Relaxed point defects in AgZnGaTe3 (Cm)

Each is one defect in a periodic cell, named by the atoms that it adds and removes. Nearby atoms may have rearranged, and its site needn't be the most stable one. Unless it was free, the lattice is the bulk crystal's, which may come from another functional.

One interstitial Ga atom (Ag16Ga17Te48Zn16, charge +1), loosely relaxed in r2SCAN+rVV10:
97
Lattice="5.3606 8.6508 -11.324 -5.3606 8.6508 11.324 11.7948 8.6508 5.6093" pbc="T T T"
Ga 5.939 10.814 -7.455
Te 10.611 12.979 -7.215
Ag 9.912 15.141 -5.674
Ag 2.67 4.323 -5.641
Ag 2.662 8.623 -5.615
Ag 2.661 13.001 -5.617
Te 7.213 10.811 -5.179
Zn 6.63 8.639 -3.804
Zn 6.624 12.983 -3.811
Zn 13.829 15.078 -3.805
Te 11.234 15.126 -3.257
Te 4.03 8.65 -3.23
Te 4.028 12.972 -3.229
Ga 10.469 12.966 -1.863
Ga 10.464 17.28 -1.854
Ga 3.271 6.489 -1.839
Ga 3.249 10.811 -1.837
Ga 3.269 15.132 -1.838
Te 7.916 12.973 -1.558
Te 15.16 15.139 -1.576
Te 7.921 8.653 -1.55
Te 7.911 17.303 -1.547
Te 15.138 19.462 -1.532
Ag 0.022 4.438 -0.043
Ag 7.23 6.49 -0.011
Ag -0.015 8.677 0.033
Ag 7.223 10.815 -0.01
Ag -0.006 12.943 0.029
Ag 7.233 15.133 -0.01
Ag 0.028 17.194 -0.045
Ag 7.232 19.465 0.003
Te 11.739 12.978 0.428
Te 11.736 17.307 0.43
Te 4.51 6.503 0.463
Te 4.503 10.817 0.459
Te 4.513 15.128 0.46
Zn 3.978 4.34 1.849
Zn 3.919 8.664 1.84
Zn 11.129 10.814 1.772
Zn 3.92 12.973 1.842
Zn 11.156 15.141 1.802
Zn 11.162 19.468 1.818
Zn 3.973 17.283 1.855
Te 1.326 8.672 2.432
Te 8.556 10.813 2.404
Te 1.327 12.955 2.433
Te 8.566 15.146 2.401
Te 8.568 19.461 2.411
Te 1.374 4.39 2.477
Te 1.371 17.239 2.478
Ga 7.769 8.636 3.757
Ga 0.551 10.812 3.839
Ga 7.768 12.987 3.761
Ga 7.803 17.304 3.806
Ga 7.806 21.619 3.806
Ga 0.564 6.551 3.862
Ga 0.563 15.076 3.862
Te 12.518 10.816 4.005
Te 12.498 15.207 4.036
Te 12.496 23.721 4.037
Te 5.223 8.647 4.09
Te 5.221 12.979 4.094
Te 5.247 17.299 4.109
Te 12.485 19.46 4.059
Ag 4.534 10.811 5.629
Ag -2.688 8.656 5.681
Ag 4.55 15.139 5.651
Ag 4.571 19.465 5.652
Te 1.836 6.499 6.142
Te 8.998 8.6 6.09
Te 1.823 10.812 6.125
Te 8.997 13.022 6.093
Te 1.835 15.125 6.141
Te 9.063 17.311 6.1
Te 9.072 21.613 6.096
Ga 11.163 10.814 6.808
Zn 1.261 8.659 7.52
Zn 8.403 10.808 7.524
Zn 1.264 12.965 7.518
Zn 8.467 15.194 7.523
Zn 8.483 19.466 7.494
Te -1.342 8.646 8.087
Te 5.836 10.807 8.065
Te -1.338 12.974 8.088
Te 5.873 15.141 8.067
Te 5.888 19.462 8.07
Ga -2.043 10.81 9.488
Ga 5.104 12.985 9.466
Ga 5.113 17.303 9.459
Te 9.8 15.138 9.749
Te 9.79 19.466 9.741
Te 2.55 12.972 9.774
Te -0.852 10.81 11.807
Te 6.374 12.975 11.751
Te 6.383 17.302 11.752
Zn 5.798 15.141 13.123
Te 3.207 15.127 13.722

Ga in place of one Ag atom (Ag7Ga9Te24Zn8, charge -2), loosely relaxed in r2SCAN+rVV10:
48
Lattice="2.6803 8.6508 -5.662 2.6803 -8.6508 -5.662 -11.7948 0 -5.6093" pbc="T T T"
Te -5.117 0.156 -14.493
Ga -5.699 -2.09 -13.166
Ga 1.282 0.036 -13.138
Ga -5.808 2.295 -13.078
Te -1.292 -0.012 -12.945
Te -8.303 -2.348 -12.784
Te -8.386 2.192 -12.698
Ag -9.033 -4.691 -11.421
Ag -8.992 -0.142 -11.297
Ag -1.856 2.122 -11.278
Ag -1.895 -2.105 -11.236
Ag -9.049 4.483 -11.167
Te -4.596 -2.102 -10.78
Te -4.56 2.277 -10.773
Te 2.104 0.053 -10.651
Zn -5.083 -4.398 -9.485
Zn -4.951 4.623 -9.542
Zn -5.241 0.067 -9.424
Zn 2.041 -2.271 -9.343
Zn 2.131 2.339 -9.33
Te -0.695 -6.505 -8.979
Te -7.693 -4.327 -8.961
Te -7.776 0.184 -8.862
Te -0.503 2.256 -8.855
Te -7.451 4.601 -8.941
Te -0.569 -2.212 -8.826
Te -0.426 6.488 -8.735
Ga -8.327 -2.066 -7.679
Ga -9.356 2.582 -7.662
Ga -1.374 -4.386 -7.47
Ga -1.261 0.052 -7.482
Te -10.876 -2.322 -7.427
Ga -1.262 4.295 -7.307
Te -3.819 0.053 -7.199
Te -3.825 4.419 -7.172
Te -3.916 -4.306 -7.137
Ag -4.729 2.224 -5.754
Ag -4.331 -2.089 -5.533
Te -7.445 2.256 -5.416
Te 0.012 -4.302 -5.253
Te -7.097 -1.953 -5.342
Te 0.038 0.071 -5.218
Ga 2.141 7.516 -5.223
Te 0.023 4.189 -4.996
Zn -0.564 -2.116 -3.925
Zn -7.871 0.181 -3.941
Zn -0.708 1.994 -3.459
Te 0.107 1.366 -1.072

Ga in place of one Ag atom (Ag7Ga9Te24Zn8, charge -1, atomic moments summing to 0.7 μB), loosely relaxed in r2SCAN+rVV10:
48
Lattice="2.6803 8.6508 -5.662 2.6803 -8.6508 -5.662 -11.7948 0 -5.6093" pbc="T T T"
Zn -2.541 -0.01 -15.07
Te -5.214 -0.014 -14.421
Ga -5.926 -2.117 -13.002
Ga 1.362 -0.001 -12.963
Ga -5.92 2.101 -13.01
Te -1.226 0.007 -12.78
Ag -1.947 -2.157 -11.229
Ag -9.107 0.012 -11.186
Ag -1.938 2.167 -11.223
Te 2.872 -0.002 -10.821
Te -4.655 -2.172 -10.722
Te -4.647 2.175 -10.732
Zn -5.135 -4.406 -9.391
Zn 2.063 -2.074 -9.42
Zn -5.311 0.009 -9.366
Zn 2.065 2.072 -9.425
Zn -5.134 4.406 -9.397
Te -7.733 -4.633 -8.942
Te -0.547 -2.165 -8.86
Te -0.543 2.166 -8.853
Te -7.739 4.595 -8.923
Te -0.588 -6.531 -8.827
Te -0.608 6.532 -8.835
Te -7.871 0.031 -8.738
Ga -8.522 -2.394 -7.644
Ga -8.507 2.395 -7.603
Ga -1.32 -4.342 -7.454
Ga -1.349 -0.001 -7.476
Ga -1.32 4.344 -7.453
Te -3.9 0.007 -7.163
Te -3.882 -4.328 -7.121
Te 3.3 -2.203 -7.114
Te 3.306 2.211 -7.123
Te -3.882 4.336 -7.121
Ga -9.832 0.001 -6.025
Ag 2.579 -4.414 -5.628
Ag -4.581 -2.143 -5.597
Ag -4.565 2.157 -5.583
Ag 2.584 4.41 -5.626
Te -7.289 -2.169 -5.207
Te -0.064 -0.006 -5.205
Te -7.271 2.167 -5.199
Te -0.11 -4.347 -5.137
Te -0.106 4.348 -5.137
Zn -0.715 -2.147 -3.81
Zn -0.697 2.14 -3.822
Te 0.634 -2.158 -1.597
Te 0.656 2.171 -1.61

Ga in place of one Ag atom (Ag15Ga17Te48Zn16), relaxed in r2SCAN+rVV10:
96
Lattice="5.3606 8.6508 -11.324 -5.3606 8.6508 11.324 11.7948 8.6508 5.6093" pbc="T T T"
Ga 5.902 10.828 -7.457
Te 10.602 12.987 -7.214
Ag 9.92 10.816 -5.676
Ag 9.908 15.149 -5.659
Te 7.199 10.808 -5.188
Zn 13.889 15.238 -3.89
Zn 6.599 8.656 -3.798
Zn 6.643 12.972 -3.811
Te 4.033 12.915 -3.261
Te 11.281 15.162 -3.265
Te 3.995 8.651 -3.224
Ga 10.503 12.999 -1.876
Ga 3.249 15.05 -1.866
Ga 10.483 17.299 -1.856
Ga 3.236 6.505 -1.819
Ga 3.236 10.795 -1.816
Te 7.919 8.653 -1.555
Te 7.945 12.983 -1.564
Te 15.138 15.14 -1.592
Te 7.921 17.303 -1.554
Te 15.137 19.466 -1.595
Ga 1.886 17.303 -0.363
Ag 14.461 12.971 -0.054
Ag 7.226 6.48 -0.021
Ag 0.009 8.652 0.017
Ag 7.223 10.825 -0.019
Ag 7.243 15.135 -0.005
Ag 14.46 17.303 -0.035
Ag 7.243 19.47 -0.004
Te 11.74 12.988 0.434
Te 4.506 6.493 0.467
Te 4.504 10.807 0.471
Te 4.518 15.109 0.458
Te 11.735 17.302 0.453
Zn 11.105 10.818 1.765
Zn 11.162 15.141 1.846
Zn 11.163 19.465 1.846
Zn 3.936 4.337 1.86
Zn 3.966 8.646 1.88
Zn 3.939 12.969 1.862
Zn 3.914 17.303 1.858
Te 1.333 4.32 2.449
Te 1.355 8.649 2.439
Te 8.535 10.803 2.405
Te 1.336 12.982 2.449
Te 8.563 15.136 2.417
Te 8.564 19.462 2.417
Te 1.277 17.301 2.482
Ga 0.57 6.491 3.831
Ga 0.569 10.809 3.827
Ga 7.802 12.968 3.807
Ga 7.803 17.298 3.815
Ga 7.803 21.631 3.805
Ga 7.847 8.65 3.885
Ga 0.542 15.124 3.869
Te 12.434 10.822 4.026
Te 12.432 23.788 4.023
Te 5.277 8.651 4.127
Te 5.241 12.969 4.113
Te 12.475 15.114 4.097
Te 5.245 17.301 4.101
Te 12.475 19.493 4.098
Ag -2.671 8.653 5.697
Ag 4.549 10.804 5.664
Ag 11.766 12.947 5.654
Ag 4.559 15.138 5.651
Ag 11.769 21.664 5.653
Te 9.309 8.651 6.027
Te 1.82 6.495 6.133
Te 1.821 10.807 6.127
Te 9.044 12.955 6.112
Te 1.837 15.148 6.141
Te 9.076 17.301 6.102
Te 9.046 21.649 6.11
Zn 8.526 10.713 7.432
Zn 1.232 8.656 7.527
Zn 1.283 12.977 7.509
Zn 8.499 15.133 7.482
Zn 8.495 19.471 7.478
Te -1.368 8.653 8.128
Te 5.918 10.786 8.06
Te -1.327 13.036 8.06
Te 5.896 15.131 8.065
Te 5.893 19.472 8.062
Ga 5.142 12.951 9.449
Ga 5.114 17.302 9.439
Ga -2.11 10.907 9.458
Te 9.805 15.148 9.738
Te 9.804 19.457 9.734
Te 2.583 12.97 9.758
Ag 9.101 12.981 11.272
Te 6.384 17.308 11.731
Te -0.842 10.845 11.782
Te 6.379 12.969 11.759
Zn 5.746 15.146 13.081
Te 3.176 15.148 13.729

Ga in place of one Ag atom (Ag15Ga17Te48Zn16, charge +1, atomic moments summing to 0.7 μB), relaxed in r2SCAN+rVV10:
96
Lattice="5.3606 8.6508 -11.324 -5.3606 8.6508 11.324 11.7948 8.6508 5.6093" pbc="T T T"
Ga 5.91 10.857 -7.473
Te 10.594 12.976 -7.207
Ag 9.911 10.812 -5.661
Ag 9.907 15.138 -5.662
Ag 2.666 8.654 -5.621
Te 7.186 10.806 -5.192
Zn 6.603 8.652 -3.791
Zn 6.62 12.975 -3.811
Zn 13.832 15.102 -3.808
Te 4.004 8.649 -3.208
Te 4.013 12.967 -3.226
Te 11.241 15.136 -3.246
Ga 3.244 6.485 -1.809
Ga 3.242 10.81 -1.809
Ga 10.47 12.967 -1.847
Ga 3.327 15.142 -1.826
Ga 10.479 17.296 -1.84
Te 7.911 12.972 -1.555
Te 15.151 15.146 -1.57
Te 15.15 19.461 -1.571
Te 7.92 8.651 -1.547
Te 7.919 17.301 -1.544
Ag -0.017 4.328 0.043
Ag 7.225 6.488 -0.006
Ag 7.226 10.813 -0.004
Ag -0.017 12.974 0.045
Ag 14.459 12.972 -0.026
Ag 7.238 15.133 -0.003
Ag 7.239 19.469 -0.004
Ag 14.46 21.635 -0.028
Te 4.506 6.497 0.479
Te 4.508 10.813 0.478
Te 11.734 12.975 0.455
Te 4.52 15.129 0.488
Te 11.738 17.306 0.457
Zn 11.124 10.803 1.793
Zn 11.155 15.144 1.839
Zn 11.157 19.47 1.84
Zn 3.93 4.344 1.868
Zn 3.908 8.658 1.853
Zn 3.933 12.963 1.872
Zn 3.963 17.301 1.852
Te 1.331 4.34 2.446
Te 1.316 8.649 2.433
Te 8.549 10.822 2.414
Te 1.333 12.958 2.447
Te 8.561 15.138 2.415
Te 8.561 19.46 2.415
Te 1.35 17.299 2.46
Ga 0.557 6.502 3.842
Ga 7.752 8.647 3.753
Ga 0.558 10.795 3.842
Ga 7.79 12.99 3.819
Ga 7.792 17.298 3.812
Ga 7.788 21.607 3.819
Ga 0.551 15.092 3.852
Te 5.21 8.652 4.108
Te 12.507 10.831 4.059
Te 5.236 12.979 4.121
Te 12.474 15.127 4.091
Te 5.232 17.301 4.113
Te 12.473 19.477 4.092
Te 12.504 23.777 4.066
Ga 11.78 8.658 5.544
Ag 11.78 17.301 5.628
Ag -2.683 8.651 5.667
Ag 4.546 10.816 5.663
Ag 4.549 15.141 5.664
Te 1.825 6.484 6.13
Te 8.988 8.65 6.091
Te 1.825 10.812 6.131
Te 9.058 12.988 6.11
Te 1.825 15.146 6.133
Te 9.059 17.304 6.1
Te 9.059 21.617 6.11
Zn 1.282 8.647 7.515
Zn 8.473 10.852 7.513
Zn 1.262 12.975 7.513
Zn 8.479 15.155 7.494
Zn 8.483 19.454 7.497
Te -1.336 8.647 8.08
Te 5.88 10.808 8.079
Te -1.344 12.981 8.097
Te 5.883 15.136 8.075
Te 5.885 19.463 8.075
Ga -2.031 10.805 9.496
Ga 5.111 12.977 9.472
Ga 5.113 17.299 9.455
Te 9.794 15.134 9.74
Te 9.796 19.471 9.744
Te 2.553 12.98 9.768
Te -0.841 10.823 11.813
Te 6.375 12.982 11.775
Te 6.387 17.302 11.756
Zn 5.764 15.153 13.119
Te 3.188 15.125 13.737

Zn in place of one Ag atom (Ag7Ga8Te24Zn9, charge -1), loosely relaxed in r2SCAN+rVV10:
48
Lattice="2.6803 8.6508 -5.662 2.6803 -8.6508 -5.662 -11.7948 0 -5.6093" pbc="T T T"
Te -5.128 0.079 -14.592
Ga -5.73 -2.13 -13.185
Ga 1.322 0.01 -13.125
Ga -5.861 2.207 -13.096
Te -8.313 -2.236 -12.817
Te -1.245 0.017 -12.84
Ag -1.791 -2.193 -11.279
Ag -9.017 -0.102 -11.218
Ag -1.89 2.182 -11.248
Ag -9.042 4.357 -11.164
Ag -9.186 -4.169 -11.08
Te -4.512 -2.177 -10.858
Te 2.605 -0.102 -10.782
Te -4.6 2.172 -10.795
Zn -5.139 -4.408 -9.53
Zn -4.933 4.501 -9.482
Zn 2.049 -2.285 -9.375
Zn -5.11 -0.08 -9.425
Zn 2.138 2.157 -9.407
Te -0.725 -6.495 -8.956
Te -7.652 -0.094 -8.857
Te -0.472 2.142 -8.878
Te -7.456 4.594 -8.939
Te -7.747 -4.299 -8.779
Te -0.536 -2.187 -8.82
Te -0.519 6.476 -8.793
Ga -9.151 2.315 -8.133
Ga -1.353 -4.353 -7.435
Ga -8.414 -2.104 -7.423
Ga -1.257 0.018 -7.415
Ga -1.218 4.261 -7.376
Te -3.916 -4.324 -7.195
Te -3.809 0.08 -7.157
Te -3.778 4.286 -7.152
Te -11.054 -2.11 -7.083
Te 3.374 2.157 -7.124
Te 2.809 -6.554 -6.838
Ag -4.881 2.193 -5.668
Ag -4.358 -2.119 -5.627
Zn 2.576 8.537 -5.636
Te -7.603 2.224 -5.462
Te -7.08 -2.009 -5.186
Te -0.12 -4.27 -5.112
Te 0.039 0.04 -5.126
Te 0.035 4.212 -5.066
Zn -7.803 0.191 -3.877
Zn -0.634 -2.077 -3.731
Zn -0.767 2.082 -3.606

Zn in place of one Ag atom (Ag7Ga8Te24Zn9, atomic moments summing to 0.7 μB), relaxed in r2SCAN+rVV10:
48
Lattice="2.6803 8.6508 -5.662 2.6803 -8.6508 -5.662 -11.7948 0 -5.6093" pbc="T T T"
Te -5.14 0.041 -14.599
Ga -5.847 -2.134 -13.143
Ga 1.368 0.002 -13.111
Ga -5.868 2.18 -13.105
Te -1.196 -0.017 -12.768
Ag -1.89 2.174 -11.251
Ag -9.138 -4.333 -11.197
Ag -1.862 -2.203 -11.236
Ag -9.091 -0.034 -11.216
Ag -9.129 4.352 -11.217
Te -4.619 -6.467 -10.767
Te -4.58 -2.153 -10.84
Te 2.693 -0.029 -10.795
Te -4.605 2.149 -10.812
Zn -5.136 4.376 -9.455
Zn -5.156 -8.62 -9.402
Zn -5.163 -4.303 -9.405
Zn 2.071 -2.222 -9.408
Zn -5.191 -0.029 -9.419
Zn 2.103 2.168 -9.396
Te -0.588 -6.478 -8.86
Te -0.506 2.142 -8.869
Te -7.701 4.471 -8.89
Te -7.767 -4.348 -8.826
Te -0.525 -2.177 -8.838
Te -7.763 -0.077 -8.82
Te -0.535 6.474 -8.814
Ga -8.547 2.197 -7.483
Ga -1.324 -4.321 -7.417
Ga -8.491 -2.173 -7.421
Ga -1.306 0 -7.449
Ga -1.3 4.279 -7.428
Te 3.387 -2.197 -7.167
Te -3.863 0.024 -7.167
Te -3.864 4.313 -7.175
Te -3.884 -4.298 -7.125
Te 3.372 2.17 -7.133
Ag -4.495 -2.118 -5.574
Ag -4.607 2.175 -5.613
Te -0.021 0.011 -5.162
Te -0.051 -4.301 -5.117
Te -7.211 -2.113 -5.142
Te -0.036 4.262 -5.124
Zn -0.643 -2.113 -3.75
Zn -0.678 2.111 -3.702
Te 0.685 -2.115 -1.469
Te 0.581 2.084 -1.405
Zn -0.035 -0.025 -0.045

One interstitial Te atom (Ag8Ga8Te25Zn8), loosely relaxed in r2SCAN+rVV10:
49
Lattice="2.6803 8.6508 -5.662 2.6803 -8.6508 -5.662 -11.7948 0 -5.6093" pbc="T T T"
Te -5.407 -1.138 -15.241
Te -4.311 0.632 -13.505
Ga -6.115 -2.498 -13.148
Ga 1.532 -0.009 -13.113
Ga -5.946 2.518 -12.923
Te -0.983 -0.011 -12.792
Ag -1.974 2.107 -11.275
Ag -1.974 -2.071 -11.226
Ag -9.121 0.015 -11.207
Ag -9.088 4.352 -11.194
Te -4.7 -2.138 -10.917
Te -4.509 -6.385 -10.848
Te 2.603 0.01 -10.756
Te -4.652 2.388 -10.592
Zn -5.165 0.04 -9.484
Zn -5.192 -4.244 -9.437
Zn 1.988 -2.178 -9.422
Zn 1.99 2.175 -9.408
Zn -5.207 4.53 -9.197
Te -0.603 -2.155 -8.861
Te -0.599 2.167 -8.871
Te -0.491 6.483 -8.902
Te -7.786 -4.203 -8.832
Te -7.758 -0.065 -8.84
Te -7.795 4.058 -8.793
Ga -1.36 -4.369 -7.535
Ga -1.343 0.009 -7.452
Ga -1.284 4.358 -7.468
Ga -8.544 -2.129 -7.401
Ga -8.525 1.988 -7.401
Te -3.91 -4.385 -7.187
Te -3.903 -0.047 -7.196
Te 3.316 2.168 -7.164
Te 3.17 -2.22 -7.11
Te -3.82 4.411 -7.028
Ag -4.483 2.135 -5.662
Ag -4.535 -2.22 -5.631
Ag 2.558 -4.36 -5.516
Te -0.138 -4.39 -5.23
Te -0.043 0.039 -5.186
Te -0.015 4.367 -5.18
Te -7.215 -2.114 -5.129
Zn -0.622 -2.188 -3.933
Zn -7.532 0.139 -3.787
Zn -0.584 2.213 -3.785
Te -3.174 2.147 -3.245
Te 0.668 -2.273 -1.691
Te 0.714 2.255 -1.527
Ag -0.248 0.022 -0.468

One interstitial Te atom (Ag8Ga8Te25Zn8, charge +2), loosely relaxed in r2SCAN+rVV10:
49
Lattice="2.6803 8.6508 -5.662 2.6803 -8.6508 -5.662 -11.7948 0 -5.6093" pbc="T T T"
Ag -6.441 -0.072 -16.837
Te -4.939 -0.159 -14.568
Ga -5.611 2.072 -13.287
Ga 1.323 -0.051 -13.181
Ga -5.824 -2.079 -12.929
Te -1.198 -0.092 -12.777
Te -7.943 4.3 -12.055
Ag -1.86 -2.273 -11.255
Ag -1.821 2.138 -11.331
Ag -9.128 0.06 -11.173
Te 2.642 -0.064 -10.929
Te -4.534 2.184 -10.91
Te -4.536 -6.536 -10.705
Te -4.526 -2.102 -10.699
Zn 1.956 2.138 -9.699
Zn -5.16 4.337 -9.537
Zn -5.106 -4.318 -9.412
Zn 1.982 -2.069 -9.393
Zn -5.025 0.1 -9.406
Te -7.705 -4.324 -8.986
Te -0.582 -6.534 -8.853
Te -0.582 -2.124 -8.851
Te -7.625 0.158 -8.907
Te -0.533 2.161 -8.916
Te -0.534 6.471 -8.92
Te -7.637 4.338 -8.426
Ga -8.3 -2.07 -7.629
Ga -1.321 4.319 -7.559
Ga -1.307 -4.331 -7.509
Ga -1.355 0.035 -7.509
Te 3.526 1.809 -7.549
Ga -8.506 2.091 -7.279
Te -3.88 4.327 -7.274
Te -3.844 -4.327 -7.157
Te 3.371 -2.071 -7.166
Te -3.876 0.096 -7.106
Ag 2.715 -4.331 -5.763
Ag -4.5 -2.139 -5.671
Ag -4.549 2.282 -5.59
Te -7.213 -2.174 -5.26
Te -0.037 0.047 -5.254
Te 0.014 -4.336 -5.249
Te -0.498 4.318 -5.07
Ag 2.033 4.362 -4.49
Zn -0.724 -2.159 -4.035
Zn -7.706 -0.094 -3.754
Zn -0.697 2.059 -3.727
Te 0.837 -1.846 -1.874
Te 0.692 2.06 -1.505

One interstitial Te atom (Ag8Ga8Te25Zn8, charge +1, atomic moments summing to 0.6 μB), loosely relaxed in r2SCAN+rVV10:
49
Lattice="2.6803 8.6508 -5.662 2.6803 -8.6508 -5.662 -11.7948 0 -5.6093" pbc="T T T"
Ag -6.46 0.054 -16.728
Te -4.913 -0.144 -14.523
Ga -5.676 2.08 -13.239
Ga -5.814 -2.132 -12.97
Te -8.408 -2.154 -12.759
Te -1.191 -0.083 -12.785
Te -8.114 4.317 -12.482
Ag -9.101 -4.33 -11.263
Ag -1.821 2.15 -11.333
Ag -1.851 -2.263 -11.244
Ag -9.145 -0.063 -11.068
Te 2.629 -0.072 -10.938
Te -4.531 2.196 -10.899
Te -4.536 -6.527 -10.724
Te -4.529 -2.12 -10.724
Zn 2.009 2.101 -9.613
Zn -5.208 4.332 -9.544
Zn -5.108 -4.322 -9.412
Zn 2.014 -2.076 -9.374
Zn -5.02 0.099 -9.428
Te -7.687 -4.323 -8.923
Te -7.594 0.151 -8.866
Te -0.525 2.181 -8.916
Te -0.521 6.46 -8.914
Te -0.562 -6.533 -8.842
Te -0.561 -2.124 -8.839
Te -7.706 4.329 -8.584
Ga -8.352 -2.072 -7.581
Ga -1.27 -4.329 -7.468
Ga -1.347 0.057 -7.525
Te 3.536 1.571 -7.518
Ga -1.352 4.321 -7.531
Ga -1.349 8.587 -7.527
Ga -8.496 2.135 -7.31
Te -3.916 4.325 -7.273
Te -3.819 -4.326 -7.164
Te -3.87 0.082 -7.121
Te -11.088 2.147 -7.097
Ag -4.498 -2.151 -5.668
Ag -4.539 2.265 -5.583
Te -0.053 0.057 -5.273
Te -0.002 -4.334 -5.177
Te -7.209 -2.188 -5.241
Te -0.489 4.317 -5.063
Ag 2.09 4.327 -4.756
Zn -0.668 -2.117 -3.951
Zn -7.704 -0.096 -3.767
Zn -0.667 2.063 -3.711
Te 0.857 -1.586 -1.852
